Relaxed structures from a DFT study of interstitial H near the interface of SiO2 on the polar faces of GaN

They can include metastable forms and reference structures, such as a clean host or a free molecule. Learned potentials proposed many of the starting structures, and made any amorphous part.

A periodic cell (Ga79H7N75O73Si33, charge +1), relaxed in r2SCAN:
267
Lattice="11.4786 0 0 -0.4415 11.4701 0 0.483 -0.349 25.1699" pbc="T T T"
N 2.31 8.861 0.417
N 8.456 7.233 0.491
N 9.386 4.203 0.669
N 6.255 4.901 0.722
N 3.234 5.752 0.698
N 0.12 6.494 0.693
N 5.411 8.037 0.665
N 4.609 11.126 0.651
N 1.927 0.477 0.808
N 1.02 3.486 0.829
N 10.713 9.581 0.808
N 7.726 10.395 0.817
N 10.343 1.207 0.875
N 7.209 1.941 0.88
N 4.111 2.725 0.917
Ga 10.259 7.752 1.244
Ga 4.066 9.341 1.243
Ga 8.025 5.454 1.256
Ga 1.879 7.071 1.257
Ga 7.204 8.579 1.316
Ga 1.035 10.101 1.308
Ga 6.788 0.143 1.429
Ga 3.725 0.902 1.383
Ga 8.998 2.451 1.418
Ga 2.772 4.014 1.423
Ga 11.127 4.754 1.351
Ga 5.005 6.224 1.364
Ga 0.59 1.718 1.483
Ga 5.885 3.204 1.505
Ga 9.468 10.912 1.48
N 8.064 5.51 3.237
N 1.902 7.06 3.233
N 10.255 7.79 3.227
N 4.094 9.331 3.219
N 3.686 0.906 3.332
N 2.777 3.99 3.349
N 11.152 4.735 3.302
N 4.993 6.273 3.297
N 7.194 8.557 3.262
N 1.028 10.087 3.263
N 6.76 0.137 3.357
N 0.596 1.689 3.398
N 8.961 2.451 3.365
N 5.872 3.205 3.413
N 9.424 10.862 3.398
Ga 3.221 5.785 3.94
Ga 0.122 6.535 3.897
Ga 8.511 7.276 3.927
Ga 5.422 8.062 3.923
Ga 2.347 8.826 3.93
Ga 10.746 9.554 3.938
Ga 1.914 0.389 3.969
Ga 10.298 1.186 4.016
Ga 7.201 1.924 4.009
Ga 4.091 2.699 4.005
Ga 1.007 3.487 3.987
Ga 9.381 4.254 3.954
Ga 6.321 5.012 3.972
Ga 7.649 10.328 3.977
Ga 4.549 11.091 3.971
N 1.899 0.39 5.913
N 7.179 1.928 5.937
N 4.083 2.704 5.945
N 1.002 3.471 5.914
N 9.375 4.254 5.9
N 6.308 5.011 5.914
N 3.233 5.772 5.881
N 0.131 6.531 5.864
N 8.508 7.286 5.886
N 5.431 8.06 5.887
N 2.353 8.837 5.884
N 10.752 9.567 5.887
N 7.642 10.332 5.922
N 4.549 11.099 5.922
N 10.292 1.174 5.957
Ga 8.946 2.462 6.536
Ga 11.152 4.74 6.526
Ga 1.909 7.046 6.501
Ga 10.274 7.799 6.53
Ga 9.422 10.829 6.544
Ga 6.762 0.139 6.568
Ga 3.655 0.903 6.558
Ga 0.599 1.683 6.565
Ga 5.863 3.228 6.557
Ga 2.753 4.005 6.553
Ga 8.058 5.518 6.586
Ga 4.988 6.28 6.568
Ga 7.193 8.555 6.569
Ga 4.115 9.317 6.572
Ga 1.018 10.088 6.574
N 1.932 7.049 8.425
N 6.768 0.143 8.52
N 3.646 0.906 8.504
N 0.61 1.673 8.518
N 8.925 2.458 8.46
N 5.847 3.233 8.499
N 2.721 4.015 8.49
N 11.144 4.719 8.467
N 8.036 5.512 8.548
N 4.992 6.277 8.528
N 10.266 7.802 8.481
N 7.201 8.56 8.53
N 4.13 9.318 8.541
N 1.019 10.096 8.547
N 9.439 10.816 8.489
Ga 10.272 1.178 9.017
Ga 0.162 6.525 8.998
Ga 7.168 1.953 9.131
Ga 4.052 2.734 9.063
Ga 9.376 4.224 9.129
Ga 2.338 8.798 9.141
Ga 4.548 11.135 9.124
Ga 1.91 0.4 9.227
Ga 0.979 3.465 9.185
Ga 6.267 4.99 9.239
Ga 3.217 5.777 9.176
Ga 8.516 7.286 9.195
Ga 5.463 8.03 9.205
Ga 10.749 9.546 9.205
Ga 7.678 10.345 9.165
N 10.234 1.188 10.893
N 3.987 2.764 10.945
N 0.226 6.525 10.864
N 7.125 1.96 11.079
N 9.357 4.209 11.066
N 3.228 5.77 11.097
N 2.376 8.802 11.089
N 7.742 10.37 11.111
N 4.535 11.155 11.104
N 0.903 3.435 11.207
N 8.512 7.271 11.171
N 5.487 8.054 11.224
N 10.79 9.49 11.24
N 1.929 0.409 11.283
N 6.215 4.961 11.252
Ga 4.13 9.345 11.48
Ga 11.106 4.847 11.604
Ga 6.8 0.163 11.696
Ga 3.748 1.052 11.739
Ga 0.435 1.578 11.702
Ga 8.922 2.419 11.668
Ga 5.72 3.123 11.723
Ga 10.351 7.598 11.668
Ga 9.539 10.91 11.679
Ga 2.72 4.005 11.793
Ga 8.018 5.452 11.768
Ga 1.895 7.002 11.785
Ga 7.275 8.62 11.88
Ga 1.093 10.036 11.911
Ga 4.912 6.273 11.96
O 10.631 6.042 13.058
O 10.951 0.322 13.189
O 4.875 2.042 13.204
H 2.736 3.949 13.319
H 1.683 6.931 13.294
O 6.642 -0.167 13.437
O 8.93 1.99 13.431
O 8.178 5.307 13.559
O 7.419 8.937 13.674
O 1.449 9.761 13.658
O 4.779 6.394 13.786
Si 9.6 5.582 14.243
Si 9.816 0.928 14.255
Si 7.075 10.352 14.393
Si 4.95 2.422 14.806
O 8.489 11.124 14.762
O 6.044 3.64 14.868
O 3.13 8.077 14.941
Si 2.362 9.498 14.942
O 3.532 10.641 14.948
O 10.129 4.255 14.975
Si 3.917 6.676 15.124
O 3.501 2.901 15.341
O 2.818 5.478 15.341
O 9.615 6.836 15.272
O 10.572 1.679 15.471
O 5.432 1.194 15.734
O 0.971 3.501 15.693
O 6.093 10.223 15.693
Si 10.882 3.204 15.939
Si 2.486 4.013 15.939
Si 4.737 11.073 15.945
O 7.36 5.841 16.031
Si 6.764 4.316 16.157
O 1.501 9.606 16.297
Si 8.507 6.949 16.429
O 4.782 6.794 16.535
O 8.158 8.525 16.646
O 7.887 3.292 16.702
O 10.454 9.906 16.862
O 5.611 4.444 17.299
O 10.336 3.342 17.48
O 2.615 4.087 17.532
Si 0.454 9.614 17.495
Si 8.971 9.663 17.477
O 4.247 10.797 17.47
O 8.03 10.972 17.683
Si 5.261 5.939 17.847
O 9.104 6.484 17.863
Si 8.803 3.209 18.044
O 0.488 8.187 18.286
O 0.876 10.808 18.532
O 6.588 6.436 18.687
O 8.535 1.825 18.832
Si 2.732 4.88 18.914
O 4.05 5.826 18.912
Si 4.823 -0.146 18.98
Si 7.959 0.331 18.986
O 9.318 9.217 19.006
O 8.344 4.37 19.089
Si 8.123 5.98 19.054
O 6.363 0.311 19.22
O 3.934 1.198 19.2
O 1.442 5.82 19.185
Si 0.964 7.315 19.57
O 2.884 3.685 19.987
O 3.963 10.126 20.021
Si 1.134 -0.121 20.051
Si 3.075 2.113 20.232
O 2.241 8.069 20.225
O 1.603 1.417 20.269
Si 9.381 10.12 20.354
O 8.073 11.083 20.352
O 8.582 6.633 20.453
O 10.626 11.145 20.46
O 11.214 7.156 20.635
Si 2.807 9.405 20.926
O 1.605 10.48 21.064
Si 9.754 7.38 21.283
O 9.457 8.969 21.469
O 3.952 2.116 21.612
H 6.41 0.1 21.731
O 5.58 0.063 22.237
O 3.232 9.002 22.454
Si 4.862 1.509 22.75
O 9.658 6.781 22.815
O 5.68 8.986 23.389
O 6.062 2.242 23.51
O 4.918 4.446 23.493
O 11.062 4.598 23.494
O 1.158 7.61 23.458
O 9.822 2.226 23.589
O 8.369 4.391 23.582
O 2.336 5.01 23.553
O 6.975 6.584 23.633
O 7.762 -0.246 23.744
O 1.213 1.2 23.695
O 3.841 0.739 23.798
O 4.281 6.904 23.758
Si 2.286 8.688 23.764
O 8.293 8.67 23.811
O 9.909 10.694 23.78
Ga 0.772 5.88 23.907
Si 8.53 7.087 23.928
O 1.563 10.155 23.88
Ga 5.595 10.674 23.937
Si 9.803 3.769 24.014
Ga 6.619 4.053 23.954
Ga 10.926 0.913 24.077
Si 3.781 5.379 24.075
Si 5.728 7.571 24.069
Si 2.346 0.218 24.223
Si 8.454 10.205 24.219
H 7.674 1.548 25.025
H 1.515 3.093 24.975
H 11.151 9.35 24.961
H 4.683 2.408 25.074

A periodic cell (Ga79H7N75O73Si33, charge +1), relaxed in r2SCAN:
267
Lattice="11.4786 0 0 -0.4415 11.4701 0 0.483 -0.349 25.1699" pbc="T T T"
N 2.311 8.851 0.434
N 8.464 7.207 0.509
N 4.597 11.118 0.617
N 9.385 4.187 0.699
N 6.252 4.884 0.741
N 3.223 5.732 0.718
N 0.121 6.486 0.72
N 5.413 8.011 0.689
N 1.903 0.481 0.83
N 1.012 3.474 0.85
N 10.719 9.573 0.823
N 7.726 10.355 0.844
N 10.318 1.192 0.908
N 7.202 1.927 0.898
N 4.115 2.722 0.964
Ga 4.077 9.346 1.232
Ga 8.019 5.436 1.273
Ga 1.883 7.064 1.274
Ga 10.259 7.744 1.26
Ga 7.202 8.548 1.333
Ga 1.038 10.102 1.316
Ga 6.767 0.117 1.401
Ga 3.725 0.888 1.376
Ga 8.981 2.437 1.444
Ga 2.765 3.995 1.445
Ga 11.124 4.744 1.37
Ga 4.999 6.202 1.379
Ga 0.568 1.71 1.505
Ga 5.884 3.189 1.526
Ga 9.459 10.892 1.501
N 10.252 7.778 3.246
N 4.093 9.317 3.225
N 3.68 0.891 3.342
N 11.147 4.724 3.324
N 8.059 5.496 3.26
N 4.987 6.255 3.317
N 1.899 7.048 3.253
N 7.19 8.536 3.283
N 1.025 10.075 3.276
N 6.754 0.121 3.354
N 0.585 1.678 3.422
N 8.953 2.439 3.393
N 5.869 3.191 3.439
N 2.767 3.977 3.375
N 9.419 10.846 3.421
Ga 0.119 6.523 3.911
Ga 8.508 7.261 3.943
Ga 5.415 8.048 3.931
Ga 2.348 8.817 3.935
Ga 1.911 0.378 3.975
Ga 10.289 1.171 4.032
Ga 7.192 1.902 4.018
Ga 4.086 2.682 4.012
Ga 0.999 3.475 4.005
Ga 9.375 4.241 3.971
Ga 6.316 4.997 3.988
Ga 3.216 5.771 3.955
Ga 10.745 9.542 3.951
Ga 7.638 10.314 3.98
Ga 4.546 11.078 3.971
N 1.894 0.377 5.927
N 0.996 3.458 5.936
N 9.37 4.24 5.922
N 6.304 4.997 5.935
N 3.228 5.759 5.901
N 0.126 6.518 5.883
N 8.504 7.272 5.907
N 5.426 8.045 5.903
N 2.35 8.824 5.897
N 10.748 9.552 5.904
N 7.635 10.317 5.935
N 4.545 11.085 5.933
N 10.285 1.159 5.977
N 7.173 1.911 5.954
N 4.078 2.689 5.961
Ga 8.939 2.448 6.547
Ga 11.147 4.728 6.54
Ga 1.905 7.033 6.511
Ga 10.27 7.785 6.542
Ga 6.756 0.123 6.577
Ga 3.651 0.888 6.564
Ga 0.593 1.668 6.574
Ga 5.858 3.212 6.567
Ga 2.75 3.99 6.563
Ga 8.053 5.504 6.6
Ga 4.983 6.266 6.579
Ga 7.188 8.541 6.578
Ga 4.112 9.304 6.579
Ga 1.015 10.074 6.579
Ga 9.415 10.814 6.553
N 1.928 7.034 8.44
N 6.764 0.128 8.536
N 3.642 0.892 8.518
N 0.604 1.66 8.533
N 8.92 2.444 8.477
N 5.843 3.219 8.517
N 2.718 4.002 8.506
N 11.139 4.706 8.486
N 4.987 6.262 8.546
N 10.261 7.787 8.498
N 7.197 8.546 8.547
N 9.432 10.802 8.505
N 8.031 5.498 8.567
N 4.127 9.304 8.557
N 1.014 10.08 8.558
Ga 10.265 1.164 9.027
Ga 0.159 6.511 9.01
Ga 7.164 1.937 9.142
Ga 4.047 2.72 9.072
Ga 9.371 4.21 9.141
Ga 2.333 8.783 9.146
Ga 4.546 11.121 9.13
Ga 1.903 0.385 9.226
Ga 0.976 3.452 9.192
Ga 3.213 5.763 9.187
Ga 8.511 7.272 9.207
Ga 5.46 8.015 9.214
Ga 10.743 9.533 9.209
Ga 7.672 10.331 9.178
Ga 6.263 4.977 9.25
N 10.229 1.175 10.908
N 0.223 6.512 10.879
N 3.982 2.75 10.961
N 7.123 1.944 11.095
N 9.353 4.194 11.084
N 3.224 5.755 11.114
N 2.369 8.786 11.099
N 7.734 10.358 11.131
N 4.533 11.14 11.119
N 0.902 3.422 11.222
N 8.508 7.256 11.191
N 5.482 8.038 11.245
N 1.921 0.393 11.292
N 6.211 4.95 11.274
N 10.784 9.477 11.251
Ga 4.124 9.329 11.48
Ga 11.103 4.832 11.613
Ga 6.794 0.149 11.714
Ga 3.736 1.031 11.726
Ga 0.433 1.568 11.702
Ga 8.918 2.405 11.682
Ga 5.718 3.111 11.724
Ga 10.347 7.588 11.673
Ga 9.535 10.896 11.688
Ga 2.715 3.992 11.807
Ga 8.015 5.437 11.785
Ga 1.891 6.988 11.796
Ga 7.271 8.605 11.892
Ga 1.086 10.02 11.911
Ga 4.904 6.259 11.977
O 10.636 6.024 13.074
O 10.944 0.302 13.207
O 4.878 2.035 13.22
H 2.73 3.944 13.338
H 1.694 6.915 13.308
O 6.64 -0.168 13.464
O 8.932 1.983 13.452
O 8.181 5.287 13.581
O 7.412 8.928 13.691
O 1.441 9.736 13.663
O 4.747 6.377 13.814
Si 9.818 0.917 14.268
Si 9.605 5.571 14.255
Si 7.081 10.344 14.407
Si 4.956 2.422 14.806
O 8.486 11.119 14.789
O 6.044 3.638 14.89
Si 2.351 9.489 14.945
O 3.535 10.626 14.929
O 10.139 4.252 15.005
O 3.108 8.063 14.998
Si 3.91 6.67 15.161
O 9.613 6.829 15.281
O 3.505 2.877 15.376
O 2.82 5.467 15.433
O 10.578 1.671 15.486
O 6.093 10.214 15.715
O 5.412 1.195 15.763
O 0.976 3.489 15.755
Si 4.737 11.064 15.917
Si 10.878 3.193 15.963
Si 2.492 3.988 15.979
O 7.352 5.848 16.05
Si 6.771 4.318 16.172
O 1.502 9.653 16.303
Si 8.508 6.953 16.438
O 4.79 6.797 16.565
O 7.892 3.295 16.721
O 8.167 8.533 16.65
O 10.45 9.947 16.87
O 5.614 4.434 17.317
O 10.338 3.328 17.507
Si 0.448 9.642 17.494
Si 8.97 9.677 17.486
O 4.198 10.821 17.452
O 2.672 3.97 17.587
O 8.022 10.981 17.695
Si 5.269 5.932 17.868
O 9.1 6.487 17.871
Si 8.803 3.211 18.068
H 3.803 1.699 18.159
O 0.467 8.209 18.271
O 0.894 10.826 18.542
O 6.586 6.432 18.713
O 8.53 1.831 18.858
Si 2.714 4.882 18.915
O 4.046 5.797 18.922
Si 4.875 -0.209 18.965
Si 7.97 0.334 19.012
O 3.936 1.324 19.049
O 9.322 9.218 19.007
O 8.347 4.376 19.105
O 1.422 5.829 19.093
Si 8.13 5.987 19.073
O 6.354 0.336 19.168
Si 0.959 7.323 19.537
O 3.868 10.207 20.022
Si 1.121 -0.169 20.08
O 2.797 3.724 20.052
O 2.273 8.055 20.146
O 1.68 1.349 20.314
Si 3.049 2.185 20.346
Si 9.373 10.115 20.362
O 8.063 11.063 20.353
O 10.602 11.173 20.44
O 8.601 6.646 20.46
O 11.236 7.149 20.626
Si 2.778 9.364 20.947
O 1.522 10.374 21.087
Si 9.779 7.376 21.301
O 4.108 2.088 21.512
O 9.498 8.969 21.473
O 5.34 -0.018 22.375
O 3.23 8.887 22.421
Si 4.881 1.45 22.797
O 9.676 6.762 22.818
O 5.715 8.94 23.402
O 6.095 2.235 23.517
O 4.91 4.432 23.509
O 11.07 4.592 23.532
O 2.329 5.036 23.55
O 1.131 7.652 23.509
O 9.789 2.227 23.609
O 8.377 4.42 23.625
O 1.112 1.166 23.698
O 6.98 6.549 23.651
O 7.798 -0.261 23.796
O 4.284 6.889 23.794
O 8.316 8.627 23.821
Si 2.313 8.69 23.784
O 9.92 10.643 23.818
Ga 5.617 10.67 23.824
O 3.668 1.133 23.881
Ga 0.768 5.898 23.936
Si 8.536 7.041 23.941
O 1.727 10.215 23.852
Si 9.802 3.766 24.045
Ga 6.615 4.011 23.964
Ga 10.853 0.887 24.112
Si 3.778 5.365 24.095
Si 5.74 7.543 24.091
Si 2.329 0.3 24.244
Si 8.456 10.158 24.246
H 7.661 1.544 25.041
H 1.504 3.078 24.996
H 11.138 9.342 24.976
H 4.654 2.397 25.118

A periodic cell (Ga79H7N75O73Si33, charge -1), relaxed in r2SCAN:
267
Lattice="11.4786 0 0 -0.4415 11.4701 0 0.483 -0.349 25.1699" pbc="T T T"
N 2.297 8.872 0.43
N 8.449 7.223 0.509
N 4.584 11.139 0.603
N 9.372 4.203 0.701
N 6.24 4.902 0.741
N 3.211 5.758 0.72
N 0.107 6.503 0.713
N 5.402 8.032 0.687
N 1.883 0.486 0.838
N 1.001 3.49 0.846
N 10.702 9.584 0.823
N 7.712 10.378 0.847
N 10.306 1.209 0.904
N 7.189 1.947 0.895
N 4.101 2.744 0.962
Ga 4.064 9.37 1.214
Ga 3.71 0.905 1.35
Ga 8.004 5.453 1.265
Ga 1.87 7.087 1.261
Ga 10.243 7.756 1.253
Ga 7.19 8.569 1.322
Ga 1.024 10.111 1.309
Ga 6.748 0.135 1.385
Ga 8.969 2.452 1.435
Ga 2.755 4.018 1.434
Ga 11.114 4.762 1.358
Ga 4.989 6.223 1.369
Ga 0.557 1.723 1.495
Ga 5.871 3.209 1.52
Ga 9.447 10.909 1.492
N 1.89 7.063 3.246
N 10.243 7.791 3.243
N 4.084 9.334 3.217
N 6.744 0.136 3.345
N 3.671 0.906 3.33
N 11.14 4.738 3.317
N 8.052 5.51 3.256
N 4.979 6.271 3.311
N 7.182 8.551 3.277
N 1.015 10.087 3.274
N 0.576 1.692 3.416
N 8.945 2.452 3.388
N 5.86 3.206 3.435
N 2.759 3.992 3.367
N 9.411 10.86 3.416
Ga 3.208 5.786 3.947
Ga 0.113 6.537 3.903
Ga 8.499 7.275 3.937
Ga 5.406 8.064 3.921
Ga 2.341 8.831 3.929
Ga 10.737 9.555 3.946
Ga 1.905 0.391 3.966
Ga 10.282 1.184 4.026
Ga 7.183 1.915 4.01
Ga 4.076 2.694 4.003
Ga 0.993 3.488 3.997
Ga 9.368 4.255 3.964
Ga 6.308 5.012 3.981
Ga 7.628 10.329 3.971
Ga 4.536 11.094 3.961
N 1.891 0.387 5.919
N 7.169 1.921 5.944
N 0.994 3.468 5.928
N 9.367 4.251 5.913
N 6.299 5.009 5.926
N 3.225 5.769 5.892
N 0.123 6.528 5.874
N 8.501 7.284 5.899
N 5.421 8.057 5.892
N 2.346 8.836 5.891
N 10.746 9.563 5.898
N 7.631 10.33 5.926
N 4.541 11.096 5.923
N 10.284 1.169 5.971
N 4.072 2.699 5.952
Ga 8.935 2.457 6.542
Ga 11.145 4.737 6.534
Ga 1.904 7.044 6.507
Ga 10.268 7.796 6.539
Ga 9.412 10.823 6.55
Ga 6.751 0.134 6.573
Ga 3.647 0.898 6.563
Ga 0.593 1.678 6.573
Ga 5.853 3.223 6.559
Ga 2.746 4.001 6.563
Ga 8.049 5.514 6.595
Ga 4.979 6.279 6.576
Ga 7.182 8.552 6.573
Ga 4.109 9.316 6.577
Ga 1.013 10.086 6.582
N 1.931 7.043 8.431
N 6.762 0.136 8.527
N 3.642 0.898 8.511
N 0.61 1.666 8.528
N 8.92 2.449 8.466
N 5.842 3.226 8.502
N 2.717 4.009 8.501
N 11.143 4.712 8.474
N 4.987 6.272 8.535
N 10.266 7.796 8.488
N 7.194 8.555 8.534
N 4.128 9.313 8.545
N 9.437 10.806 8.497
N 8.03 5.506 8.555
N 1.018 10.09 8.557
Ga 10.27 1.169 9.021
Ga 0.163 6.518 9.007
Ga 7.16 1.946 9.139
Ga 4.049 2.725 9.075
Ga 9.374 4.218 9.132
Ga 4.543 11.127 9.14
Ga 1.91 0.392 9.248
Ga 0.976 3.457 9.201
Ga 6.258 4.982 9.249
Ga 3.216 5.771 9.192
Ga 8.513 7.284 9.198
Ga 5.458 8.023 9.222
Ga 2.338 8.791 9.152
Ga 10.751 9.537 9.221
Ga 7.674 10.338 9.173
N 10.237 1.177 10.894
N 0.234 6.516 10.867
N 3.988 2.753 10.953
N 7.122 1.95 11.084
N 9.361 4.199 11.064
N 3.232 5.76 11.109
N 2.38 8.788 11.093
N 7.744 10.361 11.115
N 4.536 11.144 11.115
N 0.901 3.424 11.221
N 6.211 4.949 11.25
N 8.513 7.269 11.162
N 5.485 8.044 11.236
N 1.934 0.397 11.302
N 10.799 9.477 11.258
Ga 4.131 9.334 11.508
Ga 11.107 4.842 11.618
Ga 6.803 0.152 11.711
Ga 0.435 1.563 11.725
Ga 8.922 2.411 11.664
Ga 5.718 3.115 11.749
Ga 10.353 7.581 11.687
Ga 9.542 10.899 11.684
Ga 3.756 1.046 11.772
Ga 2.724 3.996 11.808
Ga 8.014 5.448 11.751
Ga 1.902 6.99 11.806
Ga 7.273 8.607 11.89
Ga 1.108 10.018 11.945
Ga 4.913 6.256 12.011
O 10.616 6.061 13.043
O 10.976 0.321 13.181
O 4.863 2.007 13.204
H 2.755 3.933 13.329
H 1.698 6.916 13.314
O 8.927 1.956 13.415
O 6.21 11.272 13.443
O 8.172 5.33 13.529
O 7.426 8.917 13.678
O 1.534 9.693 13.667
O 4.821 6.346 13.815
Si 9.826 0.914 14.248
Si 9.581 5.604 14.242
Si 7.088 10.33 14.409
O 8.518 11.095 14.73
Si 4.974 2.415 14.815
O 6.109 3.593 14.786
O 10.127 4.249 14.907
O 3.232 8.026 14.991
Si 2.444 9.428 14.969
O 3.58 10.607 14.95
Si 4.045 6.615 15.248
O 9.636 6.865 15.248
O 10.58 1.677 15.446
O 3.528 2.89 15.353
O 2.858 5.457 15.358
O 0.982 3.485 15.523
O 5.457 1.178 15.725
O 6.128 10.226 15.719
Si 10.906 3.215 15.875
Si 2.478 3.999 15.921
O 7.489 5.766 15.987
Si 4.759 11.063 15.973
Si 6.79 4.291 16.114
O 1.554 9.568 16.301
Si 8.541 6.936 16.444
O 7.933 3.256 16.639
O 4.94 6.64 16.576
O 8.211 8.525 16.639
O 10.515 9.884 16.848
O 5.609 4.33 17.19
O 10.385 3.365 17.416
O 2.395 4.006 17.517
Si 0.506 9.594 17.502
Si 9.033 9.648 17.476
O 4.239 10.808 17.482
O 8.123 10.978 17.66
O 9.237 6.496 17.841
Si 8.843 3.218 17.984
Si 5.316 5.679 18.144
O 0.524 8.175 18.299
O 6.748 6.551 18.494
O 0.918 10.803 18.526
O 3.746 5.984 18.631
O 8.605 1.837 18.786
Si 2.61 4.881 18.853
Si 4.887 -0.164 19.008
Si 8.024 0.344 18.957
O 8.41 4.389 19.019
Si 8.192 6.004 18.999
O 9.39 9.215 19.007
O 6.433 0.289 19.125
O 4.001 1.174 19.266
O 1.292 5.755 19.254
H 5.539 4.869 19.426
Si 0.968 7.301 19.593
O 2.904 3.699 19.924
O 4.032 10.061 19.997
Si 1.207 -0.126 20.053
Si 3.133 2.143 20.248
O 2.267 8.035 20.23
O 1.66 1.415 20.27
O 8.162 11.122 20.315
O 8.635 6.617 20.433
Si 9.429 10.129 20.35
O 10.711 11.104 20.496
O 11.236 7.24 20.693
Si 2.871 9.371 20.91
O 1.691 10.47 21.047
Si 9.752 7.403 21.288
O 9.413 8.983 21.481
O 3.956 2.22 21.645
O 5.339 0.055 22.325
O 3.244 8.934 22.448
Si 4.824 1.502 22.778
O 9.653 6.783 22.82
O 5.716 8.978 23.416
O 4.904 4.471 23.523
O 11.055 4.605 23.541
O 1.114 7.67 23.514
O 6.047 2.249 23.557
O 9.769 2.24 23.621
O 8.359 4.433 23.636
O 2.313 5.058 23.568
O 1.111 1.204 23.728
O 6.963 6.573 23.653
O 7.781 -0.231 23.805
O 4.27 6.92 23.8
O 8.297 8.647 23.846
Si 2.292 8.718 23.757
Ga 5.59 10.723 23.769
O 9.905 10.66 23.829
O 3.692 1.065 23.935
Ga 6.597 4.015 23.949
Ga 0.749 5.921 23.914
Si 8.52 7.062 23.934
O 1.649 10.219 23.864
Si 9.785 3.782 24.044
Ga 10.848 0.903 24.096
Si 3.765 5.395 24.09
Si 5.728 7.573 24.084
Si 2.312 0.299 24.244
Si 8.436 10.183 24.243
H 7.643 1.564 25.039
H 1.495 3.089 24.992
H 11.128 9.352 24.976
H 4.66 2.415 25.116
